Relaxed surfaces of Al5Ta3La2Sr6O24 (R-3m)

Miller indices refer to the conventional cell with roughly a = 10.9 Å, c = 13.4 Å. A slab's termination, or an adsorbate's site, needn't be the most stable one. Unless it was free, the lattice is the bulk crystal's, which may come from another functional.

A (10-11) slab (10 Al, 4 La, 48 O, 12 Sr and 6 Ta atoms), relaxed in r2SCAN with the first 40 atoms held:
80
Lattice="7.7378 0 0 -0.0013 7.7378 0 0 0 29.2229" pbc="T T F"
O 1.942 0.033 11.672
O 0.033 1.942 11.672
O 3.85 1.897 11.685
O 1.897 3.85 11.685
Ta 3.867 3.868 11.706
O 5.837 3.885 11.727
Al 7.736 3.868 11.706
O 3.884 5.838 11.727
O 7.701 5.793 11.741
Al 3.866 7.737 11.706
O 5.792 7.702 11.741
Al 7.735 7.737 11.706
La 5.916 5.917 13.526
Sr 1.862 1.863 13.589
Sr 5.873 1.882 13.57
O 7.715 3.885 13.605
Sr 1.881 5.873 13.57
O 3.884 7.716 13.605
O 7.701 7.702 13.65
O 3.88 3.88 13.665
Al -0.001 -0.001 15.575
O 1.898 0.02 15.593
Ta 3.868 -0.001 15.575
O 0.02 1.898 15.593
O 3.855 1.958 15.588
Ta -0.001 3.868 15.575
O 1.958 3.856 15.588
Al 3.868 3.868 15.575
O 5.778 3.881 15.563
O 3.88 5.778 15.563
O 7.715 5.839 15.558
O 5.837 7.716 15.558
O 0.034 0.034 17.501
O 3.851 0.021 17.546
O 0.02 3.851 17.546
O 3.855 3.856 17.485
La 1.819 1.82 17.624
Sr 5.854 1.863 17.58
Sr 1.862 5.854 17.58
Sr 5.873 5.874 17.561
O 3.835 1.947 7.846
O 1.946 3.836 7.846
O 5.767 3.85 7.784
O 3.849 5.768 7.784
O 7.735 5.832 7.813
O 5.831 7.736 7.813
O 1.894 0.018 7.885
O 0.018 1.894 7.885
Al 3.858 3.859 7.946
Ta 7.71 3.884 7.897
Ta 3.883 7.711 7.897
Al 7.72 7.722 7.996
O 3.865 3.866 9.749
O 0.007 0.007 9.803
La 1.833 1.833 9.773
Sr 5.846 1.87 9.768
O 7.728 3.872 9.776
Sr 1.869 5.846 9.768
Sr 5.859 5.86 9.774
O 3.871 7.729 9.776
O 5.839 3.882 19.438
O 3.881 5.84 19.438
O 7.709 5.81 19.442
O 5.809 7.71 19.442
Al 7.732 7.733 19.437
O 1.934 0.032 19.455
O 0.032 1.934 19.455
O 3.846 1.889 19.471
O 1.888 3.846 19.471
Ta 3.871 3.872 19.479
Al 7.731 3.879 19.528
Al 3.878 7.732 19.528
Sr 1.841 1.841 21.249
Sr 5.881 1.883 21.228
Sr 1.882 5.882 21.228
La 5.932 5.933 21.174
O 3.919 3.92 21.432
O 7.645 3.964 21.415
O 3.962 7.645 21.415
O 7.661 7.663 21.422

A (10-14) slab (20 Al, 8 La, 96 O, 24 Sr and 12 Ta atoms), relaxed in r2SCAN with the first 52 atoms held:
160
Lattice="10.9437 0 0 0 13.4029 0 0 0 28.2935" pbc="T T F"
La 0 5.519 12.381
O 2.709 5.608 12.54
O 8.235 5.608 12.54
Al 0 2.234 12.567
Al 5.472 2.234 12.567
Sr 5.472 5.696 12.583
Ta 0 8.936 12.567
Al 5.472 8.936 12.567
Sr 5.472 12.175 12.552
O 2.709 12.264 12.595
O 8.235 12.264 12.595
La 0 12.353 12.754
O 1.328 3.352 13.337
O 9.616 3.352 13.337
O 4.13 3.337 13.362
O 6.814 3.337 13.362
O 1.381 10.095 13.362
O 4.122 10.058 13.403
O 6.822 10.058 13.403
O 9.563 10.095 13.362
O 0 1.082 14.111
O 5.472 1.146 14.137
Ta 2.736 4.468 14.147
Ta 8.208 4.468 14.147
Sr 2.822 7.848 14.081
Sr 8.121 7.848 14.081
Al 2.736 11.169 14.147
Al 8.208 11.169 14.147
Sr 2.65 1.087 14.213
Sr 8.294 1.087 14.213
O 0 7.79 14.156
O 5.472 7.853 14.182
O 1.342 5.599 14.931
O 9.602 5.599 14.931
O 4.091 12.243 14.932
O 6.853 12.243 14.932
O 1.35 12.281 14.89
O 9.594 12.281 14.89
O 4.144 5.583 14.957
O 6.8 5.583 14.957
La 5.472 9.986 15.539
Al 0 0 15.726
Ta 5.472 0 15.726
Sr 0 3.239 15.71
Al 0 6.701 15.726
Al 5.472 6.701 15.726
O 2.763 10.075 15.698
O 8.181 10.075 15.698
Sr 0 10.164 15.742
O 2.763 3.328 15.754
O 8.181 3.328 15.754
La 5.472 3.417 15.913
O 2.563 8.009 6.665
Sr 2.893 5.817 7.891
O 5.449 5.913 8.02
Ta 2.871 9.207 7.996
Sr 8.236 5.322 8.051
O 5.463 12.612 8.077
O 4.211 3.318 8.177
Al 2.708 2.589 8.314
O 4.599 9.939 8.307
O 1.465 3.697 8.416
O 6.845 3.419 8.577
O 9.806 3.658 8.564
O 1.449 10.232 8.554
O 9.705 10.13 8.846
La 5.826 1.03 9.052
O 2.638 1.216 9.277
Ta 5.493 4.469 9.33
Sr 10.55 8.044 9.323
O 8.207 1.1 9.401
Sr 10.679 1.366 9.376
O 8.031 7.636 9.371
O 2.896 7.942 9.376
Al 5.338 11.361 9.357
Al 0.07 4.466 9.542
La 5.684 7.819 9.609
Al 10.934 11.121 9.564
O 1.3 5.76 10.049
O 1.26 12.365 10.111
O 3.958 5.562 10.183
O 6.795 12.201 10.235
O 6.826 5.511 10.321
O 9.632 5.632 10.258
O 4.03 12.162 10.276
O 9.714 12.323 10.318
Sr 8.235 3.31 10.844
O 5.526 9.987 10.777
Sr 8.169 10.057 10.827
O 5.343 3.304 10.943
Ta 2.694 13.376 10.935
Ta 8.208 13.363 10.945
O 0.131 3.407 11.025
Al 2.735 6.719 10.976
Al 8.197 6.7 10.972
O 0.2 10.096 11.036
Sr 2.775 3.362 11.168
Sr 2.839 10.031 11.182
O 4.062 1.141 11.749
O 6.779 1.134 11.745
O 4.122 7.807 11.735
O 9.55 7.838 11.713
O 1.319 1.127 11.794
O 9.589 1.199 11.778
O 1.4 7.762 11.774
O 6.819 7.794 11.774
O 1.347 1.142 16.519
O 6.871 1.174 16.519
O 4.118 7.736 16.515
O 1.307 7.802 16.549
O 6.791 7.809 16.499
O 9.534 7.794 16.544
O 4.078 1.098 16.581
O 9.594 1.128 16.558
Sr 8.247 5.574 17.125
Sr 8.311 12.308 17.111
Al 2.725 2.235 17.322
Al 8.207 2.216 17.318
O 5.603 5.529 17.269
Ta 2.736 8.976 17.349
O 5.672 12.242 17.258
Sr 2.763 5.626 17.449
O 10.815 5.631 17.35
Ta 8.166 8.963 17.358
Sr 2.698 12.282 17.466
O 0.055 12.351 17.516
O 4.16 3.304 18.036
O 1.354 3.424 17.972
O 4.242 10.016 17.975
O 9.502 10.176 18.017
O 9.43 3.373 18.11
O 1.324 10.138 18.058
O 6.772 3.176 18.245
O 6.732 9.973 18.183
La 0.212 1.117 18.685
Al 5.462 11.218 18.729
Al 5.542 4.47 18.751
O 8.368 0.993 18.917
O 2.559 1.3 18.922
Sr 5.207 7.57 18.918
O 2.735 7.836 18.893
Al 10.81 10.978 18.936
Sr 5.078 0.891 18.971
Ta 0.021 4.467 18.963
O 8.11 7.719 19.016
La 0.355 7.906 19.242
O 4.233 12.209 19.447
O 4.334 5.278 19.729
O 1.373 5.516 19.716
O 6.921 12.106 19.74
O 6.937 5.239 19.878
Al 8.18 6.347 19.98
O 10.071 12.4 19.987
O 9.683 5.618 20.117
Sr 2.764 3.614 20.243
O 10.935 9.727 20.217
O 10.92 3.023 20.274
Ta 8.343 13.131 20.298
Sr 8.365 3.119 20.403
O 8.035 0.927 21.629

A (10-11) slab (15 Al, 6 La, 72 O, 18 Sr and 9 Ta atoms), relaxed in r2SCAN with the first 54 atoms held:
120
Lattice="7.7378 0 0 -0.0013 7.7378 0 0 0 36.9606" pbc="T T F"
O 7.701 7.702 13.65
O 3.88 3.88 13.665
Al -0.001 -0.001 15.575
O 1.898 0.02 15.593
Ta 3.868 -0.001 15.575
O 0.02 1.898 15.593
O 3.855 1.958 15.588
Ta -0.001 3.868 15.575
O 1.958 3.856 15.588
Al 3.868 3.868 15.575
O 5.778 3.881 15.563
O 3.88 5.778 15.563
O 7.715 5.839 15.558
O 5.837 7.716 15.558
O 0.034 0.034 17.501
O 3.851 0.021 17.546
O 0.02 3.851 17.546
O 3.855 3.856 17.485
La 1.819 1.82 17.624
Sr 5.854 1.863 17.58
Sr 1.862 5.854 17.58
Sr 5.873 5.874 17.561
Al 0 0 19.444
O 1.943 0.035 19.409
Al 3.869 0 19.444
O 0.034 1.943 19.409
O 3.851 1.898 19.423
Al -0.001 3.869 19.444
O 1.898 3.852 19.423
Ta 3.868 3.869 19.444
O 5.839 3.886 19.465
O 3.885 5.839 19.465
O 7.702 5.794 19.479
O 5.793 7.703 19.479
Sr 1.864 1.864 21.327
Sr 5.874 1.883 21.308
O 7.717 3.887 21.342
Sr 1.882 5.874 21.308
La 5.917 5.918 21.264
O 3.885 7.717 21.342
O 3.881 3.882 21.403
O 7.702 7.703 21.387
Al 0.001 0.001 23.313
O 1.899 0.022 23.33
Ta 3.87 0.001 23.313
O 0.021 1.899 23.33
O 3.857 1.959 23.325
Ta 0 3.87 23.313
O 1.959 3.857 23.325
Al 3.869 3.87 23.313
O 5.779 3.882 23.3
O 3.881 5.78 23.3
O 7.717 5.84 23.296
O 5.839 7.717 23.296
O 5.764 3.85 7.772
O 3.849 5.765 7.772
O 7.735 5.833 7.798
O 5.832 7.736 7.798
O 1.894 0.019 7.88
O 0.019 1.894 7.88
O 3.833 1.948 7.855
O 1.947 3.833 7.855
Al 3.861 3.862 7.949
Ta 7.704 3.888 7.892
Ta 3.887 7.705 7.892
Al 7.719 7.72 7.989
La 1.842 1.843 9.733
O 0 0 9.796
Sr 5.841 1.873 9.757
O 3.877 3.877 9.753
O 7.716 3.879 9.766
Sr 1.872 5.841 9.757
Sr 5.855 5.855 9.772
O 3.878 7.717 9.766
O 1.954 0.027 11.641
O 0.026 1.954 11.641
Al 0.006 0.006 11.687
O 3.857 1.891 11.651
O 1.89 3.857 11.651
Ta 3.862 3.863 11.721
O 5.84 3.884 11.719
Al 7.736 3.86 11.722
O 3.883 5.84 11.719
O 7.701 5.781 11.734
Al 3.859 7.737 11.722
O 5.78 7.702 11.734
La 5.916 5.917 13.512
Sr 1.855 1.856 13.564
Sr 5.875 1.877 13.557
O 7.726 3.873 13.598
Sr 1.876 5.876 13.557
O 3.872 7.727 13.598
O 0.055 0.055 25.229
O 3.817 3.818 25.222
O 3.834 0.048 25.293
La 1.853 1.854 25.327
Sr 5.844 1.883 25.301
O 0.047 3.834 25.293
Sr 1.882 5.844 25.301
Sr 5.857 5.858 25.274
Al 0.002 0.002 27.145
O 5.839 3.884 27.146
O 3.883 5.839 27.146
O 1.939 0.035 27.192
O 0.034 1.939 27.192
O 3.851 1.894 27.228
O 1.894 3.851 27.228
Ta 3.872 3.873 27.234
O 7.712 5.813 27.156
O 5.811 7.713 27.156
Al 7.734 3.879 27.261
Al 3.878 7.735 27.261
La 5.939 5.94 28.898
Sr 1.83 1.83 28.974
Sr 5.891 1.876 28.955
Sr 1.875 5.891 28.955
O 7.632 3.976 29.144
O 3.975 7.633 29.144
O 3.943 3.943 29.172
O 7.662 7.664 29.151
